Relaxed structures from a DFT study of MoNF adsorbed on Mo/N-terminated β-Mo2N(001)

They can include metastable forms and reference structures, such as a clean host or a free molecule. Learned potentials proposed many of the starting structures, and made any amorphous part.

A slab (FMo73N37), relaxed in rev-vdW-DF2 with the first 72 atoms held:
111
Lattice="12.0037 0 0 -3.0009 9.0027 0 0 0 27.5" pbc="T T F"
Mo 1.511 1.5 6
Mo 7.512 1.5 6
Mo -1.49 4.501 6
Mo 4.511 4.501 6
Mo 1.51 7.502 6
Mo 7.512 7.502 6
N 0.01 0 6.094
N 6.012 0 6.094
N 3.011 3.001 6.094
N 9.013 3.001 6.094
N 0.01 6.002 6.094
N 6.012 6.002 6.094
Mo 4.511 1.5 6.189
Mo 10.513 1.5 6.189
Mo 1.511 4.501 6.189
Mo 7.512 4.501 6.189
Mo -1.49 7.502 6.189
Mo 4.511 7.502 6.189
Mo 3.011 0 7.997
Mo 9.013 0 7.997
Mo 0.01 3.001 7.997
Mo 6.012 3.001 7.997
Mo 3.011 6.002 7.997
Mo 9.013 6.002 7.997
N 1.511 1.5 8.091
N 7.512 1.5 8.091
N -1.49 4.501 8.091
N 4.511 4.501 8.091
N 1.51 7.502 8.091
N 7.512 7.502 8.091
Mo 0.01 0 8.185
Mo 6.012 0 8.185
Mo 3.011 3.001 8.185
Mo 9.013 3.001 8.185
Mo 0.01 6.002 8.185
Mo 6.012 6.002 8.185
Mo 4.511 1.5 9.993
Mo 10.513 1.5 9.993
Mo 1.511 4.501 9.993
Mo 7.512 4.501 9.993
Mo -1.49 7.502 9.993
Mo 4.511 7.502 9.993
N 3.011 0 10.088
N 9.013 0 10.088
N 0.01 3.001 10.088
N 6.012 3.001 10.088
N 3.011 6.002 10.088
N 9.013 6.002 10.088
Mo 1.511 1.5 10.182
Mo 7.512 1.5 10.182
Mo -1.49 4.501 10.182
Mo 4.511 4.501 10.182
Mo 1.51 7.502 10.182
Mo 7.512 7.502 10.182
Mo 0.01 0 11.99
Mo 6.012 0 11.99
Mo 3.011 3.001 11.99
Mo 9.013 3.001 11.99
Mo 0.01 6.002 11.99
Mo 6.012 6.002 11.99
N 4.511 1.5 12.084
N 10.513 1.5 12.084
N 1.511 4.501 12.084
N 7.512 4.501 12.084
N -1.49 7.502 12.084
N 4.511 7.502 12.084
Mo 3.011 0 12.178
Mo 9.013 0 12.178
Mo 0.01 3.001 12.178
Mo 6.012 3.001 12.178
Mo 3.011 6.002 12.178
Mo 9.013 6.002 12.178
N 2.99 3.024 14.039
N 2.995 8.999 14.027
N 0.019 0.003 14.059
Mo 7.504 1.477 14.141
N 9.018 2.983 14.051
Mo 4.495 4.52 14.084
N 0.001 6.004 14.064
N 6.017 5.994 14.085
Mo 7.527 7.45 14.14
Mo 1.511 1.513 14.164
Mo 4.498 1.52 14.24
Mo 10.576 1.565 14.229
Mo -1.476 4.486 14.164
Mo 1.534 7.497 14.156
Mo 4.48 7.486 14.237
Mo 1.467 4.47 14.255
Mo 7.514 4.506 14.255
Mo -1.503 7.495 14.265
Mo 0 0.004 16.05
Mo 9.029 0.006 15.993
Mo 2.978 2.937 16.035
Mo 0.019 3.008 15.991
Mo 6.019 2.966 15.96
Mo 9.015 3.05 16.041
Mo 9.022 5.995 15.988
Mo -0.008 9 15.984
N 4.521 4.374 16.143
Mo 0.014 5.997 16.057
Mo 3.137 6.064 16.13
Mo 2.935 8.996 16.095
Mo 5.943 6.154 16.157
N 7.533 1.548 16.285
N 1.442 7.502 16.314
N 7.6 7.48 16.309
N 1.477 1.486 16.354
N -1.466 4.492 16.352
N 4.524 6.393 17.654
Mo 4.587 8.212 17.864
F 7.705 0.139 19.505

A slab (FMo73N37), relaxed in rev-vdW-DF2 with the first 72 atoms held:
111
Lattice="12.0037 0 0 -3.0009 9.0027 0 0 0 27.5" pbc="T T F"
Mo 1.511 1.5 6
Mo 7.512 1.5 6
Mo -1.49 4.501 6
Mo 4.511 4.501 6
Mo 1.51 7.502 6
Mo 7.512 7.502 6
N 0.01 0 6.094
N 6.012 0 6.094
N 3.011 3.001 6.094
N 9.013 3.001 6.094
N 0.01 6.002 6.094
N 6.012 6.002 6.094
Mo 4.511 1.5 6.189
Mo 10.513 1.5 6.189
Mo 1.511 4.501 6.189
Mo 7.512 4.501 6.189
Mo -1.49 7.502 6.189
Mo 4.511 7.502 6.189
Mo 3.011 0 7.997
Mo 9.013 0 7.997
Mo 0.01 3.001 7.997
Mo 6.012 3.001 7.997
Mo 3.011 6.002 7.997
Mo 9.013 6.002 7.997
N 1.511 1.5 8.091
N 7.512 1.5 8.091
N -1.49 4.501 8.091
N 4.511 4.501 8.091
N 1.51 7.502 8.091
N 7.512 7.502 8.091
Mo 0.01 0 8.185
Mo 6.012 0 8.185
Mo 3.011 3.001 8.185
Mo 9.013 3.001 8.185
Mo 0.01 6.002 8.185
Mo 6.012 6.002 8.185
Mo 4.511 1.5 9.993
Mo 10.513 1.5 9.993
Mo 1.511 4.501 9.993
Mo 7.512 4.501 9.993
Mo -1.49 7.502 9.993
Mo 4.511 7.502 9.993
N 3.011 0 10.088
N 9.013 0 10.088
N 0.01 3.001 10.088
N 6.012 3.001 10.088
N 3.011 6.002 10.088
N 9.013 6.002 10.088
Mo 1.511 1.5 10.182
Mo 7.512 1.5 10.182
Mo -1.49 4.501 10.182
Mo 4.511 4.501 10.182
Mo 1.51 7.502 10.182
Mo 7.512 7.502 10.182
Mo 0.01 0 11.99
Mo 6.012 0 11.99
Mo 3.011 3.001 11.99
Mo 9.013 3.001 11.99
Mo 0.01 6.002 11.99
Mo 6.012 6.002 11.99
N 4.511 1.5 12.084
N 10.513 1.5 12.084
N 1.511 4.501 12.084
N 7.512 4.501 12.084
N -1.49 7.502 12.084
N 4.511 7.502 12.084
Mo 3.011 0 12.178
Mo 9.013 0 12.178
Mo 0.01 3.001 12.178
Mo 6.012 3.001 12.178
Mo 3.011 6.002 12.178
Mo 9.013 6.002 12.178
N 0.012 0.001 14.05
N 6.003 0.012 14.035
N 2.994 3.011 14.046
N 6.012 6.001 14.029
N 9.023 2.992 14.053
Mo 4.524 4.516 14.116
N 0.009 6.005 14.057
Mo 1.527 7.508 14.149
Mo 7.504 7.484 14.114
Mo 1.502 1.506 14.162
Mo 7.514 1.477 14.153
Mo 10.554 1.541 14.241
Mo -1.476 4.489 14.163
Mo 1.461 4.468 14.241
Mo 4.512 7.505 14.248
Mo 4.505 1.523 14.26
Mo 7.508 4.494 14.252
Mo -1.495 7.505 14.265
Mo 0.019 0.02 16.047
Mo 2.992 0.005 15.975
Mo 0.007 3.005 15.987
Mo 2.997 2.989 16.041
Mo 6.007 3.005 15.972
Mo 9.001 3.028 16.043
Mo 9.03 6.002 15.968
Mo 6.003 0.015 16.11
Mo -0.019 6.006 16.052
Mo 3.106 6.103 16.091
Mo 5.922 8.9 16.087
N 4.492 4.455 16.241
Mo 5.976 6.036 16.196
N 7.57 7.502 16.233
N 1.497 1.516 16.347
N 7.518 1.544 16.285
N 1.456 7.515 16.272
N -1.485 4.49 16.351
Mo 4.513 7.489 17.899
N 5.75 6.251 18.182
F 3.07 8.947 18.279

A slab (FMo73N37), relaxed in rev-vdW-DF2 with the first 72 atoms held:
111
Lattice="12.0037 0 0 -3.0009 9.0027 0 0 0 27.5" pbc="T T F"
Mo 1.511 1.5 6
Mo 7.512 1.5 6
Mo -1.49 4.501 6
Mo 4.511 4.501 6
Mo 1.51 7.502 6
Mo 7.512 7.502 6
N 0.01 0 6.094
N 6.012 0 6.094
N 3.011 3.001 6.094
N 9.013 3.001 6.094
N 0.01 6.002 6.094
N 6.012 6.002 6.094
Mo 4.511 1.5 6.189
Mo 10.513 1.5 6.189
Mo 1.511 4.501 6.189
Mo 7.512 4.501 6.189
Mo -1.49 7.502 6.189
Mo 4.511 7.502 6.189
Mo 3.011 0 7.997
Mo 9.013 0 7.997
Mo 0.01 3.001 7.997
Mo 6.012 3.001 7.997
Mo 3.011 6.002 7.997
Mo 9.013 6.002 7.997
N 1.511 1.5 8.091
N 7.512 1.5 8.091
N -1.49 4.501 8.091
N 4.511 4.501 8.091
N 1.51 7.502 8.091
N 7.512 7.502 8.091
Mo 0.01 0 8.185
Mo 6.012 0 8.185
Mo 3.011 3.001 8.185
Mo 9.013 3.001 8.185
Mo 0.01 6.002 8.185
Mo 6.012 6.002 8.185
Mo 4.511 1.5 9.993
Mo 10.513 1.5 9.993
Mo 1.511 4.501 9.993
Mo 7.512 4.501 9.993
Mo -1.49 7.502 9.993
Mo 4.511 7.502 9.993
N 3.011 0 10.088
N 9.013 0 10.088
N 0.01 3.001 10.088
N 6.012 3.001 10.088
N 3.011 6.002 10.088
N 9.013 6.002 10.088
Mo 1.511 1.5 10.182
Mo 7.512 1.5 10.182
Mo -1.49 4.501 10.182
Mo 4.511 4.501 10.182
Mo 1.51 7.502 10.182
Mo 7.512 7.502 10.182
Mo 0.01 0 11.99
Mo 6.012 0 11.99
Mo 3.011 3.001 11.99
Mo 9.013 3.001 11.99
Mo 0.01 6.002 11.99
Mo 6.012 6.002 11.99
N 4.511 1.5 12.084
N 10.513 1.5 12.084
N 1.511 4.501 12.084
N 7.512 4.501 12.084
N -1.49 7.502 12.084
N 4.511 7.502 12.084
Mo 3.011 0 12.178
Mo 9.013 0 12.178
Mo 0.01 3.001 12.178
Mo 6.012 3.001 12.178
Mo 3.011 6.002 12.178
Mo 9.013 6.002 12.178
N -0.006 0.019 14.046
N 9.01 3.004 14.05
Mo 1.536 1.503 14.123
N 3.024 2.992 14.053
Mo -1.492 4.53 14.117
N 0 6.013 14.052
N 6.014 5.997 14.061
N 3.024 8.986 14.056
Mo 7.522 1.493 14.16
Mo 1.525 4.514 14.244
Mo 4.506 4.478 14.165
Mo 1.495 7.487 14.159
Mo 7.498 7.515 14.156
Mo 4.513 1.481 14.253
Mo 10.466 1.465 14.253
Mo 7.513 4.503 14.261
Mo -1.492 7.519 14.252
Mo 4.547 7.526 14.26
Mo 3.018 0.004 15.978
Mo 6.014 0.026 16.047
Mo 9.009 0 15.983
Mo 6.009 2.999 15.98
Mo 8.982 3.002 16.042
Mo 3.014 5.994 16.022
Mo 9.016 6.009 15.97
Mo -2.978 8.964 16.035
Mo 0.007 3.005 16.054
Mo 2.946 3.095 16.123
Mo 0.112 5.94 16.121
Mo 6.034 6.012 16.055
N 1.534 1.449 16.241
N 10.456 4.536 16.235
N 7.517 1.496 16.344
N 4.564 4.501 16.304
N 1.532 7.539 16.299
N 7.504 7.519 16.34
N 0.238 3.236 18.036
Mo 1.481 4.469 17.959
F 2.26 5.239 19.508

A slab (FMo73N37), relaxed in rev-vdW-DF2 with the first 72 atoms held:
111
Lattice="12.0037 0 0 -3.0009 9.0027 0 0 0 27.5" pbc="T T F"
Mo 1.511 1.5 6
Mo 7.512 1.5 6
Mo -1.49 4.501 6
Mo 4.511 4.501 6
Mo 1.51 7.502 6
Mo 7.512 7.502 6
N 0.01 0 6.094
N 6.012 0 6.094
N 3.011 3.001 6.094
N 9.013 3.001 6.094
N 0.01 6.002 6.094
N 6.012 6.002 6.094
Mo 4.511 1.5 6.189
Mo 10.513 1.5 6.189
Mo 1.511 4.501 6.189
Mo 7.512 4.501 6.189
Mo -1.49 7.502 6.189
Mo 4.511 7.502 6.189
Mo 3.011 0 7.997
Mo 9.013 0 7.997
Mo 0.01 3.001 7.997
Mo 6.012 3.001 7.997
Mo 3.011 6.002 7.997
Mo 9.013 6.002 7.997
N 1.511 1.5 8.091
N 7.512 1.5 8.091
N -1.49 4.501 8.091
N 4.511 4.501 8.091
N 1.51 7.502 8.091
N 7.512 7.502 8.091
Mo 0.01 0 8.185
Mo 6.012 0 8.185
Mo 3.011 3.001 8.185
Mo 9.013 3.001 8.185
Mo 0.01 6.002 8.185
Mo 6.012 6.002 8.185
Mo 4.511 1.5 9.993
Mo 10.513 1.5 9.993
Mo 1.511 4.501 9.993
Mo 7.512 4.501 9.993
Mo -1.49 7.502 9.993
Mo 4.511 7.502 9.993
N 3.011 0 10.088
N 9.013 0 10.088
N 0.01 3.001 10.088
N 6.012 3.001 10.088
N 3.011 6.002 10.088
N 9.013 6.002 10.088
Mo 1.511 1.5 10.182
Mo 7.512 1.5 10.182
Mo -1.49 4.501 10.182
Mo 4.511 4.501 10.182
Mo 1.51 7.502 10.182
Mo 7.512 7.502 10.182
Mo 0.01 0 11.99
Mo 6.012 0 11.99
Mo 3.011 3.001 11.99
Mo 9.013 3.001 11.99
Mo 0.01 6.002 11.99
Mo 6.012 6.002 11.99
N 4.511 1.5 12.084
N 10.513 1.5 12.084
N 1.511 4.501 12.084
N 7.512 4.501 12.084
N -1.49 7.502 12.084
N 4.511 7.502 12.084
Mo 3.011 0 12.178
Mo 9.013 0 12.178
Mo 0.01 3.001 12.178
Mo 6.012 3.001 12.178
Mo 3.011 6.002 12.178
Mo 9.013 6.002 12.178
Mo -1.459 4.49 13.861
N 0.011 0.004 14.054
N 6.016 0.01 14.068
Mo 1.57 1.436 14.115
N 3.011 2.998 14.057
N 9.022 3.022 14.1
N 0.011 6.011 14.066
N 6.001 6.015 14.06
Mo 7.495 7.523 14.147
Mo 7.543 1.5 14.175
Mo 4.509 4.496 14.175
Mo 1.515 7.489 14.171
Mo 4.494 1.498 14.273
Mo 10.471 1.487 14.273
Mo 1.515 4.534 14.262
Mo 7.482 4.496 14.26
Mo -1.464 7.53 14.259
Mo 4.52 7.526 14.276
N -1.437 4.512 15.843
Mo 9.004 0.004 16.012
Mo 11.999 0.004 16.044
Mo -0.005 2.968 16.005
Mo 2.95 3.032 16.048
Mo 5.976 2.997 15.979
Mo 2.998 6.004 15.991
Mo 0.004 9 16.008
Mo 5.998 0.017 16.06
Mo 8.959 5.89 16.078
Mo 5.995 6.017 16.054
Mo 0.019 6.101 16.112
Mo 8.911 3.032 16.159
N 1.526 1.471 16.323
N 4.497 4.502 16.34
N 7.49 7.514 16.324
N 7.48 1.496 16.366
N 1.542 7.534 16.392
N 8.881 4.54 17.636
Mo -1.249 4.414 17.906
F -0.547 4.251 19.634
